Relaxed structures from a DFT study of the Σ59 (7-13)[11-2] symmetric tilt grain boundary in fluorite NiSi2

They can include metastable forms and reference structures, such as a clean host or a free molecule. Learned potentials proposed many of the starting structures, and made any amorphous part.

One form of the boundary (68 Ni and 136 Si atoms), relaxed in r2SCAN:
204
Lattice="7.696 8.4449 0 -5.4972 8.4449 0 0 0 24.518" pbc="T T T"
Ni -1.126 4.816 0.07
Ni -0.031 13.259 0.082
Si 2.14 7.847 0.165
Si -4.444 7.864 0.253
Si 1.06 5.424 0.541
Si 2.144 13.88 0.57
Ni -2.261 8.449 0.776
Ni 4.344 8.42 0.757
Si -0.062 2.972 0.979
Si 1.017 11.416 0.983
Si -0.081 9.021 1.316
Si 6.543 8.996 1.327
Ni 2.107 3.585 1.446
Ni 3.224 12.03 1.422
Si 5.439 6.546 1.639
Si -1.164 6.561 1.608
Si -2.259 4.102 1.965
Si -1.181 12.549 1.976
Ni 1.031 7.142 2.095
Ni 2.137 15.577 2.15
Si -2.286 10.179 2.336
Si 4.342 10.177 2.278
Si -3.376 7.747 2.732
Si 3.221 7.684 2.658
Ni -1.169 2.262 2.902
Ni -0.103 10.726 2.938
Si 3.18 13.709 3.05
Si 2.082 5.27 3.066
Si 2.105 11.303 3.319
Si 1.031 2.888 3.431
Ni -2.31 5.824 3.451
Ni 4.293 5.803 3.49
Si 1.021 8.822 3.713
Si -0.052 0.37 3.82
Si -0.123 6.423 4.051
Ni 3.225 9.47 4.109
Si 1.003 14.831 4.089
Ni -3.348 9.49 4.219
Si -1.208 4.03 4.455
Si -0.221 12.432 4.622
Si 5.392 9.965 4.777
Si -1.221 10.006 4.875
Ni 2.049 12.946 4.938
Ni 0.961 4.646 4.973
Si 4.279 7.547 5.028
Si -2.278 7.557 5.133
Si 4.281 13.612 5.402
Si 3.202 5.074 5.529
Ni 6.409 8.024 5.604
Ni -0.04 8.069 5.563
Si 3.203 11.084 5.724
Si 1.346 1.828 6.145
Si 2.17 8.704 6.075
Ni 5.344 11.778 6.336
Si 6.707 9.932 6.847
Si 0.21 9.983 6.85
Si 2.133 14.754 6.816
Si -0.025 3.797 6.852
Si 1.024 6.293 6.906
Ni 3.241 6.922 6.876
Si 1.177 12.242 6.921
Ni -3.318 6.733 6.963
Ni -1.128 11.966 7.158
Si -4.328 8.548 7.772
Si 2.334 2.816 8.008
Si 3.485 11.203 8.054
Ni 6.631 8.096 8.215
Ni -0.026 8.15 8.189
Si -3.147 4.964 8.298
Si 3.261 5.233 8.303
Si -2.165 7.596 8.698
Si 4.387 7.632 8.671
Ni 1.021 4.569 8.8
Ni 2.213 13.043 8.798
Si -1.089 10.061 8.929
Si 5.544 9.996 9.015
Si -0.025 12.505 9.241
Si -1.13 4.012 9.363
Ni -3.231 9.534 9.61
Ni 3.392 9.554 9.631
Si 0.039 6.471 9.685
Si 1.097 14.864 9.706
Si 1.187 8.887 9.98
Si 0.066 0.416 10.06
Ni 4.4 5.84 10.277
Ni -2.174 5.868 10.306
Si 1.136 2.906 10.421
Si 2.206 11.345 10.404
Si 2.192 5.309 10.716
Si 3.309 13.764 10.724
Ni -1.054 2.279 10.908
Ni 0.005 10.774 10.851
Si -3.248 7.754 11.094
Si 3.355 7.761 11.066
Si -2.153 10.216 11.485
Si 4.45 10.198 11.512
Ni 1.176 7.17 11.653
Ni 2.246 15.624 11.651
Si -2.156 4.14 11.813
Si -1.062 12.602 11.818
Si -1.024 6.61 12.15
Si 5.546 6.579 12.153
Ni 2.23 3.631 12.341
Ni 3.325 12.073 12.329
Si 0.059 9.043 12.424
Si 6.643 9.026 12.512
Si 0.055 3.01 12.829
Si 1.139 11.466 12.8
Ni 4.46 8.441 13.035
Ni -2.145 8.47 13.016
Si 1.182 5.474 13.242
Si 2.261 13.918 13.238
Si -4.344 7.893 13.586
Si 2.28 7.869 13.575
Ni -1.025 4.859 13.681
Ni 0.091 13.305 13.705
Si -3.24 10.344 13.898
Si 3.363 10.328 13.867
Si 3.38 4.341 14.235
Si 4.458 12.788 14.224
Ni 0.062 1.312 14.409
Ni 1.168 9.748 14.354
Si -2.143 6.713 14.537
Si 4.485 6.711 14.595
Si -1.022 9.206 14.917
Si 5.575 9.143 14.991
Ni 2.301 6.164 15.197
Ni 3.368 14.628 15.161
Si -0.981 3.181 15.309
Si 0.117 11.62 15.325
Si 0.094 5.587 15.578
Ni -2.094 11.087 15.749
Ni 4.509 11.065 15.71
Si 1.168 14.002 15.69
Si 1.178 8.068 15.972
Si 2.251 16.52 16.079
Si 1.196 2.059 16.348
Si 2.322 10.467 16.31
Ni -1.026 7.42 16.368
Ni 5.547 7.399 16.478
Si 3.407 12.86 16.714
Si 2.42 4.458 16.881
Si -3.193 6.925 17.036
Si 3.42 6.884 17.134
Ni 0.15 3.943 17.197
Ni 1.238 12.244 17.232
Si -2.08 9.342 17.287
Si 4.477 9.333 17.392
Si -2.082 3.278 17.661
Ni 2.239 8.821 17.822
Si -1.003 11.815 17.788
Ni -4.21 8.866 17.863
Si -1.004 5.806 17.983
Si 0.029 8.186 18.334
Si 0.853 15.062 18.404
Ni -3.145 5.112 18.595
Si 0.065 2.136 19.075
Si 1.989 6.907 19.109
Si -4.508 6.958 19.106
Ni -1.042 9.967 19.135
Si 2.223 13.093 19.111
Si 1.022 4.648 19.18
Ni 5.516 10.156 19.222
Si 1.175 10.597 19.165
Ni 3.327 4.924 19.417
Si 6.527 8.342 20.031
Si -1.286 5.687 20.313
Si -0.135 14.074 20.266
Ni 2.225 8.74 20.448
Ni -4.432 8.794 20.474
Si -1.062 11.657 20.562
Si 5.346 11.926 20.557
Si -2.188 9.258 20.93
Si 4.364 9.294 20.957
Ni -0.014 3.847 21.057
Ni 1.178 12.321 21.059
Si 3.288 6.829 21.188
Si -3.345 6.894 21.274
Si 2.223 4.385 21.5
Si 3.329 12.878 21.622
Ni -1.193 7.336 21.89
Ni 5.43 7.356 21.869
Si 2.16 10.419 21.944
Si 1.102 2.026 21.965
Si 1.012 8.003 22.239
Si 2.133 16.474 22.319
Ni -2.201 11.05 22.536
Ni 4.372 11.021 22.565
Si -0.007 5.545 22.663
Si 1.063 13.984 22.679
Si -1.11 3.126 22.983
Si 0.006 11.581 22.975
Ni 2.194 6.116 23.11
Ni 3.253 14.611 23.167
Si -1.156 9.129 23.325
Si 5.447 9.136 23.353
Si 4.352 6.674 23.744
Si -2.251 6.692 23.771
Ni -0.047 1.266 23.91
Ni 1.022 9.72 23.912
Si 3.26 4.288 24.077
Si 4.354 12.75 24.072
Si -3.347 10.31 24.412
Si 3.223 10.28 24.409

One form of the boundary (34 Ni and 68 Si atoms), relaxed in r2SCAN:
102
Lattice="6.5966 0 0 1.0994 8.4449 0 0 0 24.5954" pbc="T T T"
Ni 5.606 3.689 0.047
Si 2.339 6.67 0.19
Si 1.22 4.212 0.555
Ni 4.533 7.252 0.704
Si 6.712 1.814 0.887
Si 6.723 7.828 1.247
Ni 2.295 2.356 1.495
Si 5.587 5.396 1.621
Si 4.491 2.965 1.956
Ni 1.2 5.954 2.043
Si 3.419 0.488 2.319
Si 3.392 6.524 2.647
Ni 5.614 1.126 2.768
Si 2.248 4.123 3.022
Si 1.181 1.643 3.419
Ni 4.452 4.673 3.517
Si 1.218 7.653 3.698
Si 6.68 5.217 3.982
Ni 3.415 8.205 4.186
Si 5.633 2.822 4.366
Si 4.543 0.253 4.668
Ni 1.177 3.432 4.954
Si 3.355 3.96 5.41
Si 4.394 6.328 5.482
Ni 6.631 6.845 5.46
Si 2.346 1.502 5.672
Si 4.618 2.064 6.375
Ni 3.047 7.887 6.742
Si 6.478 5.047 6.884
Ni 4.215 4.463 7.431
Si 7.485 7.485 7.381
Si 0.949 1.391 7.619
Si 1.958 3.927 7.833
Ni 5.364 0.981 8.23
Si 3.124 6.31 8.319
Si 3.142 0.285 8.578
Ni 0.928 5.741 8.938
Si 4.248 2.8 9.039
Si 5.317 5.187 9.321
Ni 2.038 2.2 9.497
Si 6.437 7.649 9.693
Si 6.435 1.678 10.095
Ni 4.256 7.064 10.259
Si 0.952 4.035 10.434
Si 2.065 6.482 10.775
Ni 5.332 3.534 10.983
Si 2.059 0.483 11.07
Si 3.15 2.909 11.423
Ni 7.56 8.355 11.618
Si 4.274 5.375 11.846
Si 5.372 7.781 12.17
Ni 2.09 4.756 12.345
Si 5.357 1.774 12.487
Si 6.477 4.232 12.852
Ni 3.163 1.193 13.002
Si 0.984 6.631 13.184
Si 0.973 0.617 13.545
Ni 5.401 6.089 13.793
Si 2.109 3.049 13.919
Ni 6.496 2.491 14.341
Si 3.205 5.48 14.253
Si 4.277 7.957 14.617
Si 4.304 1.921 14.945
Ni 2.082 7.319 15.066
Si 5.448 4.322 15.319
Si 6.515 6.802 15.717
Ni 3.244 3.771 15.815
Si 6.478 0.792 15.996
Si 1.016 3.228 16.28
Ni 4.281 0.24 16.484
Si 2.063 5.623 16.664
Si 3.153 8.192 16.966
Ni 6.519 5.013 17.252
Si 4.341 4.485 17.707
Ni 1.065 1.599 17.758
Si 3.302 2.117 17.779
Si 5.35 6.943 17.97
Si 3.078 6.381 18.673
Ni 4.65 0.558 19.04
Si 1.218 3.397 19.182
Si 0.211 0.96 19.679
Ni 3.481 3.982 19.729
Si 6.747 7.054 19.917
Si 5.738 4.518 20.131
Ni 2.332 7.464 20.528
Si 4.572 2.135 20.617
Si 4.554 8.16 20.875
Ni 6.768 2.704 21.236
Si 3.448 5.645 21.337
Si 2.379 3.258 21.619
Ni 5.658 6.245 21.795
Si 1.259 0.796 21.991
Si 1.261 6.767 22.393
Ni 3.44 1.381 22.556
Si 6.744 4.41 22.732
Si 5.631 1.963 23.073
Ni 2.364 4.911 23.281
Si 5.637 7.962 23.367
Si 4.546 5.536 23.721
Ni 0.136 0.09 23.916
Si 3.422 3.07 24.144
Si 2.324 0.664 24.468

One form of the boundary (34 Ni and 68 Si atoms), relaxed in r2SCAN:
102
Lattice="6.5966 0 0 1.0994 8.4449 0 0 0 24.5615" pbc="T T T"
Ni 5.23 4.976 0.062
Si 1.929 8.022 0.239
Si 0.811 5.573 0.593
Ni 3.041 0.158 0.715
Si 6.316 3.109 0.886
Si 5.229 0.702 1.248
Ni 1.91 3.701 1.404
Si 5.217 6.726 1.603
Si 4.101 4.282 1.964
Ni 7.411 7.287 2.159
Si 3.016 1.86 2.281
Si 3.014 7.89 2.657
Ni 5.198 2.417 2.818
Si 1.901 5.413 3.006
Si 0.79 2.984 3.308
Ni 4.079 6.034 3.49
Si 6.315 0.557 3.71
Si 6.285 6.56 4.083
Ni 1.91 1.168 4.183
Si 5.177 4.176 4.381
Si 4.087 1.731 4.764
Ni 0.794 4.657 4.886
Si 4.096 7.733 5.181
Si 2.971 5.349 5.449
Ni 6.301 8.293 5.55
Si 1.874 2.802 5.794
Si 0.818 0.422 6.144
Ni 4.106 3.549 6.297
Si 7.336 6.345 6.566
Si 5.496 1.738 6.897
Si 6.442 3.978 6.941
Ni 2.921 7.009 7.005
Si 2.564 2.737 8.035
Ni 6.861 8.049 8.058
Si 3.498 5.058 8.161
Si 4.602 7.479 8.544
Ni 1.24 4.432 8.879
Si 4.703 1.49 9.085
Si 5.698 3.83 9.412
Ni 2.541 0.963 9.555
Si 6.823 6.368 9.631
Si 0.306 0.305 9.961
Ni 4.617 5.706 10.187
Si 1.33 2.733 10.419
Si 2.41 5.185 10.707
Ni 5.771 2.123 11.022
Si 3.564 7.609 11.005
Si 3.566 1.598 11.492
Ni 1.359 7.061 11.611
Si 4.657 4.027 11.792
Si 5.76 6.449 12.083
Ni 2.466 3.469 12.343
Si 5.767 0.423 12.52
Si 6.885 2.872 12.874
Ni 4.656 8.286 12.995
Si 1.38 5.336 13.166
Si 2.467 7.743 13.528
Ni 5.786 4.743 13.685
Si 2.479 1.718 13.884
Si 3.595 4.163 14.244
Ni 0.285 1.158 14.439
Si 4.68 6.585 14.562
Si 4.682 0.555 14.938
Ni 2.498 6.028 15.099
Si 5.795 3.032 15.287
Si 6.906 5.461 15.589
Ni 3.617 2.411 15.771
Si 1.381 7.888 15.991
Si 1.411 1.885 16.364
Ni 5.786 7.277 16.464
Si 2.519 4.269 16.662
Si 3.609 6.714 17.045
Ni 6.902 3.788 17.166
Si 3.6 0.712 17.462
Si 4.725 3.096 17.729
Ni 1.395 0.152 17.83
Si 5.822 5.643 18.074
Si 6.878 8.023 18.424
Ni 3.59 4.896 18.578
Si 0.36 2.1 18.846
Si 1.254 4.467 19.222
Si 2.2 6.707 19.178
Ni 4.775 1.436 19.286
Ni 0.835 0.396 20.339
Si 5.132 5.708 20.316
Si 4.198 3.387 20.442
Si 3.094 0.966 20.824
Ni 6.456 4.013 21.16
Si 2.993 6.955 21.366
Si 1.998 4.615 21.693
Ni 5.155 7.482 21.836
Si 0.873 2.077 21.911
Si 7.39 8.14 22.242
Ni 3.079 2.739 22.468
Si 6.366 5.712 22.7
Si 5.286 3.26 22.988
Si 4.132 0.836 23.286
Ni 1.925 6.322 23.303
Si 4.13 6.847 23.773
Ni 6.337 1.384 23.891
Si 3.039 4.418 24.073
Si 1.936 1.996 24.364

One form of the boundary (34 Ni and 68 Si atoms), relaxed in r2SCAN:
102
Lattice="6.5966 0 0 1.0994 8.4449 0 0 0 24.5613" pbc="T T T"
Ni 5.758 7.923 0.015
Si 1.368 2.503 0.214
Si 0.252 0.059 0.575
Ni 3.563 3.064 0.77
Si 6.864 6.082 0.893
Si 5.762 3.667 1.268
Ni 2.449 6.639 1.429
Si 4.649 1.19 1.617
Si 4.637 7.206 1.919
Ni 6.827 1.811 2.101
Si 3.566 4.778 2.321
Si 2.437 2.337 2.694
Ni 5.757 5.39 2.794
Si 2.428 8.397 2.992
Si 1.338 5.953 3.375
Ni 3.542 0.434 3.497
Si 6.844 3.51 3.792
Si 5.72 1.126 4.059
Ni 2.453 4.07 4.161
Si 5.721 7.024 4.405
Si 4.666 4.644 4.755
Ni 1.357 7.771 4.908
Si 3.489 2.122 5.177
Si 2.747 5.96 5.508
Ni 5.67 2.786 5.616
Si 3.693 8.2 5.552
Si 6.412 6.96 6.646
Ni 3.014 3.827 6.669
Si 6.248 0.835 6.772
Si 0.755 3.257 7.154
Ni 3.989 0.21 7.49
Si 1.955 5.713 7.696
Si 2.95 8.053 8.023
Si 2.976 2.146 8.242
Ni 6.389 5.186 8.166
Si 4.155 4.528 8.572
Ni 0.77 1.484 8.798
Si 5.179 6.956 9.03
Si 5.159 0.963 9.318
Si 6.313 3.387 9.616
Ni 3.023 6.346 9.633
Si 0.818 5.821 10.103
Ni 4.109 2.839 10.222
Si 1.909 8.25 10.403
Si 1.912 2.227 10.694
Ni 6.314 7.692 10.954
Si 3.019 4.646 11.131
Si 4.137 7.095 11.484
Ni 0.808 4.065 11.606
Si 4.129 1.115 11.777
Si 5.216 3.521 12.139
Ni 1.938 0.522 12.296
Si 6.328 5.942 12.495
Si 7.444 8.386 12.855
Ni 4.133 5.381 13.05
Si 0.832 2.363 13.173
Si 1.934 4.778 13.549
Ni 5.247 1.806 13.71
Si 3.047 7.255 13.898
Si 3.059 1.239 14.2
Ni 0.869 6.634 14.382
Si 4.13 3.666 14.602
Si 5.259 6.108 14.975
Ni 1.939 3.055 15.075
Si 5.268 0.047 15.272
Si 6.358 2.492 15.656
Ni 4.154 8.011 15.777
Si 0.852 4.935 16.073
Si 1.977 7.319 16.34
Ni 5.243 4.375 16.442
Si 1.975 1.421 16.685
Si 3.03 3.801 17.036
Ni 6.339 0.674 17.189
Si 4.207 6.323 17.458
Si 4.003 0.245 17.833
Si 4.949 2.485 17.789
Ni 2.026 5.659 17.897
Si 1.284 1.485 18.927
Ni 4.682 4.618 18.95
Si 1.448 7.61 19.053
Si 6.941 5.188 19.435
Ni 3.707 8.235 19.77
Si 5.741 2.732 19.977
Si 4.746 0.392 20.304
Ni 1.307 3.259 20.447
Si 4.72 6.299 20.523
Si 3.541 3.917 20.852
Ni 6.926 6.961 21.079
Si 2.517 1.489 21.311
Si 2.537 7.481 21.599
Ni 4.673 2.098 21.914
Si 1.383 5.058 21.897
Si 6.878 2.624 22.383
Ni 3.587 5.605 22.502
Si 5.787 0.195 22.684
Si 5.784 6.218 22.975
Ni 1.382 0.753 23.235
Si 4.677 3.799 23.412
Si 3.559 1.35 23.765
Ni 6.888 4.38 23.887
Si 3.567 7.33 24.058
Si 2.48 4.924 24.42

One form of the boundary (36 Ni and 72 Si atoms), relaxed in r2SCAN:
108
Lattice="6.5966 0 0 1.0994 8.4449 0 0 0 25.9144" pbc="T T T"
Si 2.031 1.825 0.085
Si 2.001 7.855 0.405
Ni 4.256 2.388 0.519
Si 0.894 5.405 0.752
Si 6.42 2.959 1.123
Ni 3.066 6.018 1.28
Si 5.348 0.532 1.394
Si 5.294 6.531 1.744
Ni 0.912 1.078 2.002
Si 4.189 4.135 2.094
Si 3.124 1.626 2.403
Ni 6.371 4.702 2.675
Si 3.119 7.646 3.038
Ni 5.38 8.259 3.205
Si 1.975 5.303 3.27
Si 0.812 2.82 3.558
Ni 3.036 3.347 3.839
Si 6.446 0.292 4.012
Si 6.396 6.46 4.298
Si 5.168 3.958 4.592
Si 4.118 1.513 4.771
Ni 4.311 7.293 5.183
Ni 6.271 2.127 5.48
Si 2.202 6.274 5.569
Si 1.966 2.863 5.783
Si 2.292 0.564 6.29
Si 4.413 5.301 6.463
Ni 1.223 8.173 6.531
Si 5.58 7.56 7.078
Ni 2.299 4.543 7.248
Si 5.531 1.456 7.516
Si 6.704 3.753 7.516
Si 1.21 6.393 8.02
Ni 3.427 0.871 8.236
Si 1.193 0.34 8.512
Ni 5.619 5.666 8.495
Si 2.358 2.813 8.822
Si 3.42 5.165 9.12
Ni 6.742 2.221 9.38
Si 4.534 7.513 9.532
Si 4.564 1.656 9.965
Ni 2.308 7.028 10.031
Si 5.642 4.066 10.185
Si 6.724 6.421 10.474
Ni 3.47 3.512 10.807
Si 0.154 0.468 10.906
Si 1.271 2.937 11.239
Ni 5.673 8.277 11.442
Si 2.337 5.339 11.595
Si 3.447 7.766 11.923
Ni 6.751 4.781 12.143
Si 3.49 1.739 12.317
Si 4.583 4.192 12.688
Ni 1.285 1.202 12.772
Si 5.665 6.619 13.042
Si 5.695 0.589 13.362
Ni 3.44 6.057 13.477
Si 6.802 3.04 13.709
Si 1.276 5.486 14.08
Ni 4.63 2.427 14.237
Si 2.348 7.913 14.352
Si 2.402 1.914 14.701
Ni 6.784 7.367 14.959
Si 3.507 4.31 15.052
Si 4.573 6.819 15.36
Ni 1.325 3.743 15.633
Si 4.577 0.799 15.995
Ni 2.316 0.186 16.162
Si 5.721 3.141 16.227
Si 6.885 5.625 16.515
Ni 4.66 5.098 16.796
Si 1.25 8.153 16.97
Si 1.3 1.985 17.256
Si 2.528 4.486 17.549
Si 3.579 6.932 17.728
Ni 3.385 1.152 18.14
Ni 1.425 6.318 18.437
Si 5.494 2.171 18.527
Si 5.73 5.582 18.741
Si 5.404 7.881 19.247
Si 3.283 3.144 19.421
Ni 6.473 0.272 19.488
Si 2.116 0.885 20.035
Ni 5.397 3.902 20.205
Si 0.992 4.692 20.474
Si 2.165 6.989 20.473
Si 6.486 2.052 20.977
Ni 4.269 7.574 21.193
Ni 2.077 2.779 21.453
Si 6.503 8.105 21.469
Si 5.338 5.632 21.78
Si 4.276 3.28 22.077
Ni 0.954 6.224 22.337
Si 3.162 0.932 22.489
Si 3.132 6.788 22.923
Ni 5.388 1.417 22.988
Si 2.054 4.379 23.142
Si 0.972 2.024 23.432
Ni 4.226 4.933 23.764
Si 7.542 7.976 23.863
Si 6.425 5.508 24.196
Ni 2.023 0.167 24.399
Si 5.359 3.106 24.553
Si 4.249 0.679 24.88
Ni 0.945 3.664 25.1
Si 4.206 6.706 25.274
Si 3.113 4.253 25.645
Ni 6.411 7.243 25.729

One form of the boundary (34 Ni and 68 Si atoms), relaxed in r2SCAN:
102
Lattice="6.5966 0 0 1.0994 8.4449 0 0 0 24.3941" pbc="T T T"
Si 3.767 7.291 -0.001
Si 2.665 4.89 0.323
Ni 5.958 7.921 0.419
Si 1.567 2.432 0.597
Si 1.571 8.426 0.966
Ni 3.776 3.004 1.085
Si 7.069 6.054 1.292
Si 5.961 3.596 1.653
Ni 2.642 6.596 1.933
Si 4.829 1.131 2.058
Si 4.868 7.216 2.388
Ni 0.438 1.691 2.464
Si 3.772 4.711 2.759
Si 2.639 2.256 2.992
Ni 5.992 5.355 3.124
Si 2.573 8.328 3.571
Ni 3.686 0.493 3.968
Si 1.492 6.044 3.986
Si 6.84 3.419 4.058
Si 5.947 0.922 4.449
Si 2.458 3.833 4.783
Si 5.152 6.142 5.004
Ni 3.011 5.737 5.776
Si 3.885 7.968 5.846
Ni 5.969 2.624 5.918
Ni 1.598 7.764 5.852
Si 3.862 1.852 6.004
Si 4.918 4.438 6.657
Si 6.26 6.938 6.892
Ni 2.778 3.657 7.092
Si 6.074 0.869 7.267
Si 0.58 3.293 7.66
Si 1.736 5.701 7.715
Ni 3.86 0.236 7.79
Si 2.711 8.157 8.13
Ni 6.123 5.232 8.506
Si 2.772 2.077 8.673
Si 3.897 4.546 8.953
Ni 0.574 1.522 9.239
Si 4.978 7.016 9.354
Si 4.966 0.987 9.686
Ni 2.75 6.426 9.727
Si 6.11 3.443 10.012
Si 7.189 5.892 10.389
Ni 3.923 2.862 10.585
Si 1.692 8.255 10.742
Si 1.719 2.272 11.099
Ni 6.08 7.753 11.274
Si 2.799 4.731 11.376
Si 3.886 7.133 11.7
Ni 0.613 4.147 11.93
Si 3.929 1.154 12.196
Si 5.031 3.555 12.52
Ni 1.738 0.524 12.616
Si 6.129 6.013 12.794
Si 6.125 0.019 13.163
Ni 3.92 5.441 13.282
Si 0.627 2.391 13.489
Si 1.735 4.849 13.85
Ni 5.054 1.849 14.13
Si 2.867 7.314 14.255
Si 2.828 1.229 14.585
Ni 7.258 6.754 14.661
Si 3.924 3.734 14.956
Si 5.057 6.189 15.19
Ni 1.704 3.09 15.321
Si 5.123 0.117 15.768
Si 6.204 2.401 16.183
Ni 4.011 7.952 16.165
Si 0.856 5.026 16.255
Si 1.749 7.523 16.646
Si 5.238 4.612 16.98
Si 2.544 2.303 17.201
Si 3.811 0.477 18.043
Ni 6.098 0.681 18.049
Ni 4.686 2.708 17.973
Ni 1.727 5.821 18.115
Si 3.834 6.593 18.201
Si 2.778 4.007 18.854
Si 1.436 1.507 19.089
Ni 4.918 4.788 19.289
Si 1.622 7.575 19.464
Si 5.96 2.744 19.912
Si 7.116 5.152 19.857
Ni 3.836 8.209 19.987
Si 4.985 0.287 20.327
Ni 1.573 3.213 20.703
Si 4.924 6.368 20.87
Si 3.799 3.899 21.15
Ni 7.122 6.923 21.436
Si 2.718 1.429 21.551
Ni 4.946 2.019 21.924
Si 2.73 7.458 21.883
Si 1.586 5.002 22.209
Si 0.507 2.553 22.586
Ni 3.773 5.582 22.782
Si 6.004 0.19 22.939
Si 5.977 6.173 23.296
Ni 1.616 0.692 23.471
Si 4.897 3.714 23.573
Si 3.81 1.312 23.897
Ni 7.083 4.298 24.127

The cleaved cell (34 Ni and 68 Si atoms), relaxed in r2SCAN:
102
Lattice="6.5966 0 0 1.0994 8.4449 0 0 0 37.5954" pbc="T T F"
Si 4.18 0.194 6.976
Si 5.229 2.408 7.248
Ni 3.047 8.152 7.548
Si 6.514 5.096 7.577
Si 7.417 7.461 7.798
Si 0.827 1.615 8.026
Ni 4.3 4.374 8.075
Si 1.985 3.934 8.401
Si 3.152 6.269 8.806
Ni 5.298 0.841 8.997
Si 3.1 0.33 9.327
Si 4.201 2.738 9.625
Ni 0.947 5.766 9.596
Si 5.326 5.205 9.927
Ni 1.983 2.227 10.146
Si 6.443 7.58 10.405
Si 6.436 1.618 10.732
Ni 4.227 7.03 10.903
Si 0.934 4.051 11.054
Si 2.054 6.473 11.41
Ni 5.31 3.502 11.567
Si 2.027 0.479 11.701
Si 3.121 2.902 12.051
Ni 7.56 8.335 12.323
Si 4.252 5.34 12.467
Si 5.366 7.751 12.795
Ni 2.064 4.742 12.992
Si 5.349 1.766 13.114
Si 6.456 4.201 13.458
Ni 3.156 1.171 13.625
Si 0.973 6.606 13.839
Si 0.969 0.6 14.206
Ni 5.387 6.052 14.417
Si 2.101 3.027 14.546
Si 3.19 5.464 14.883
Ni 6.486 2.482 14.977
Si 4.262 7.93 15.236
Si 4.296 1.895 15.569
Ni 2.076 7.296 15.72
Si 5.444 4.303 15.961
Si 6.509 6.763 16.347
Ni 3.236 3.752 16.44
Si 6.469 0.773 16.63
Si 1.007 3.208 16.907
Ni 4.273 0.202 17.098
Si 2.062 5.602 17.308
Si 3.146 8.164 17.607
Ni 6.52 4.98 17.914
Si 4.333 4.454 18.34
Ni 1.065 1.583 18.384
Si 3.295 2.093 18.386
Si 5.333 6.924 18.602
Si 3.075 6.346 19.333
Ni 4.637 0.567 19.648
Si 1.203 3.416 19.78
Si 0.19 0.981 20.304
Ni 3.449 4.051 20.379
Si 6.723 7.074 20.555
Si 5.71 4.552 20.765
Si 4.547 2.166 21.215
Ni 2.313 7.494 21.157
Si 4.535 8.188 21.495
Ni 6.752 2.741 21.831
Si 3.421 5.687 22.001
Si 2.349 3.305 22.257
Ni 5.632 6.284 22.44
Si 1.236 0.835 22.61
Si 1.237 6.796 23.024
Ni 3.422 1.419 23.156
Si 6.731 4.44 23.342
Si 5.612 1.994 23.672
Ni 2.326 4.954 23.941
Si 5.603 8.004 24.012
Si 4.517 5.57 24.366
Ni 0.105 0.12 24.518
Si 3.409 3.1 24.759
Si 2.295 0.692 25.068
Ni 5.607 3.718 25.215
Si 2.29 6.718 25.454
Si 1.189 4.264 25.822
Ni 4.491 7.291 25.936
Si 6.693 1.843 26.099
Si 6.688 7.861 26.465
Ni 2.26 2.367 26.656
Si 5.594 5.423 26.812
Si 4.477 2.942 27.105
Ni 1.164 6.026 27.349
Si 3.382 0.551 27.577
Ni 5.598 1.143 27.922
Si 3.367 6.538 27.894
Si 2.245 4.124 28.216
Ni 4.447 4.626 28.555
Si 1.192 1.617 28.71
Si 1.167 7.752 29.056
Si 6.591 5.298 29.354
Ni 3.44 8.192 29.432
Si 5.494 2.841 29.743
Si 4.501 0.608 29.901
Ni 1.117 3.451 30.007
Si 4.277 6.172 30.305
Si 3.318 3.953 30.568
Ni 6.276 7.1 30.62
